Relaxed surfaces of NiCo4Te10 (C2/m)

Miller indices refer to the conventional cell with roughly a = 32.9 Å, b = 3.8 Å, c = 5.6 Å, beta = 90.2°. A slab's termination, or an adsorbate's site, needn't be the most stable one. Unless it was free, the lattice is the bulk crystal's, which may come from another functional.

A (001) slab (8 Co, 2 Ni and 20 Te atoms), relaxed in r2SCAN:
30
Lattice="3.7807 0 0 1.8903 16.4002 0 0 0 22.5599" pbc="T T F"
Te 3.781 2.289 7.144
Te 1.89 5.539 7.136
Te 3.781 8.786 7.11
Te 1.89 12.055 7.125
Te 3.781 15.314 7.155
Ni 3.781 0.051 8.47
Co 1.89 3.361 8.49
Co 3.781 6.634 8.497
Co 1.89 9.862 8.47
Co 3.781 13.146 8.491
Te 1.89 1.183 9.754
Te 3.781 4.448 9.804
Te 1.89 7.709 9.798
Te 3.781 10.961 9.766
Te 1.89 14.219 9.793
Te 3.781 2.324 12.767
Te 1.89 5.582 12.794
Te 3.781 8.834 12.762
Te 1.89 12.095 12.756
Te 3.781 15.36 12.805
Ni 3.781 0.092 14.09
Co 1.89 3.397 14.069
Co 3.781 6.681 14.09
Co 1.89 9.909 14.062
Co 3.781 13.182 14.07
Te 1.89 1.229 15.405
Te 3.781 4.488 15.435
Te 1.89 7.757 15.449
Te 3.781 11.004 15.424
Te 1.89 14.254 15.416

A (001) slab with F added as an adsorbate (16 Co, 1 F, 4 Ni and 40 Te atoms), relaxed in r2SCAN with the first 30 atoms held:
61
Lattice="7.5614 0 0 1.8903 16.4002 0 0 0 22.5599" pbc="T T F"
Te 3.781 2.289 5.894
Te 7.561 2.289 5.894
Te 1.89 5.539 5.886
Te 5.671 5.539 5.886
Te 3.781 8.786 5.86
Te 7.561 8.786 5.86
Te 1.89 12.055 5.875
Te 5.671 12.055 5.875
Te 3.781 15.314 5.905
Te 7.561 15.314 5.905
Ni 3.781 0.051 7.22
Ni 7.561 0.051 7.22
Co 1.89 3.361 7.24
Co 5.671 3.361 7.24
Co 3.781 6.634 7.247
Co 7.561 6.634 7.247
Co 1.89 9.862 7.22
Co 5.671 9.862 7.22
Co 3.781 13.146 7.241
Co 7.561 13.146 7.241
Te 1.89 1.183 8.504
Te 5.671 1.183 8.504
Te 1.89 7.709 8.548
Te 5.671 7.709 8.548
Te 3.781 10.961 8.516
Te 7.561 10.961 8.516
Te 1.89 14.219 8.543
Te 5.671 14.219 8.543
Te 3.781 4.448 8.554
Te 7.561 4.448 8.554
Te 3.811 2.34 11.52
Te 7.587 2.342 11.516
Te 5.697 5.566 11.539
Te 3.782 8.871 11.53
Te 7.61 8.87 11.53
Te 1.914 12.132 11.537
Te 5.696 12.142 11.527
Te 1.916 5.579 11.552
Te 3.805 15.391 11.556
Te 7.586 15.392 11.556
Ni 0.024 0.113 12.841
Ni 3.805 0.111 12.844
Co 1.918 3.385 12.821
Co 5.7 3.395 12.833
Co 3.801 13.228 12.843
Co 7.588 13.229 12.844
Co 3.765 6.66 12.881
Co 7.632 6.66 12.885
Co 1.916 9.949 12.859
Co 5.697 10.002 12.868
Te 5.697 7.777 13.941
Te 1.914 1.231 14.166
Te 5.696 1.233 14.168
Te 3.798 4.476 14.203
Te 7.601 4.475 14.205
Te 1.919 7.773 14.235
Te 3.803 11.063 14.211
Te 7.591 11.063 14.212
Te 1.914 14.294 14.185
Te 5.694 14.29 14.186
F 5.695 7.796 15.899

A (001) slab with F added as an adsorbate (16 Co, 1 F, 4 Ni and 40 Te atoms), relaxed in r2SCAN with the first 30 atoms held:
61
Lattice="7.5614 0 0 1.8903 16.4002 0 0 0 22.5599" pbc="T T F"
Te 3.781 2.289 5.894
Te 7.561 2.289 5.894
Te 1.89 5.539 5.886
Te 5.671 5.539 5.886
Te 3.781 8.786 5.86
Te 7.561 8.786 5.86
Te 1.89 12.055 5.875
Te 5.671 12.055 5.875
Te 3.781 15.314 5.905
Te 7.561 15.314 5.905
Ni 3.781 0.051 7.22
Ni 7.561 0.051 7.22
Co 1.89 3.361 7.24
Co 5.671 3.361 7.24
Co 3.781 6.634 7.247
Co 7.561 6.634 7.247
Co 1.89 9.862 7.22
Co 5.671 9.862 7.22
Co 3.781 13.146 7.241
Co 7.561 13.146 7.241
Te 1.89 1.183 8.504
Te 5.671 1.183 8.504
Te 1.89 7.709 8.548
Te 5.671 7.709 8.548
Te 3.781 10.961 8.516
Te 7.561 10.961 8.516
Te 1.89 14.219 8.543
Te 5.671 14.219 8.543
Te 3.781 4.448 8.554
Te 7.561 4.448 8.554
Te 7.569 2.437 11.429
Te 3.787 2.298 11.508
Te 1.904 5.606 11.519
Te 5.672 5.607 11.523
Te 3.783 8.843 11.479
Te 7.575 8.83 11.493
Te 1.896 12.067 11.549
Te 5.679 12.104 11.546
Te 3.748 15.357 11.646
Te 7.608 15.357 11.651
Ni 7.569 0.245 12.789
Co 1.893 3.417 12.769
Co 5.684 3.416 12.768
Co 3.784 6.698 12.822
Co 7.573 6.683 12.821
Co 1.902 9.88 12.828
Co 5.675 9.887 12.784
Ni 3.787 0.095 12.876
Co 3.776 13.14 12.906
Co 7.578 13.138 12.911
Te 1.875 1.27 14.14
Te 5.697 1.269 14.14
Te 3.787 4.493 14.135
Te 7.568 4.487 14.156
Te 1.897 7.731 14.204
Te 5.68 7.745 14.181
Te 3.815 10.946 14.178
Te 7.544 10.942 14.174
Te 5.675 14.258 14.204
Te 1.897 14.073 14.258
F 1.894 12.963 15.902
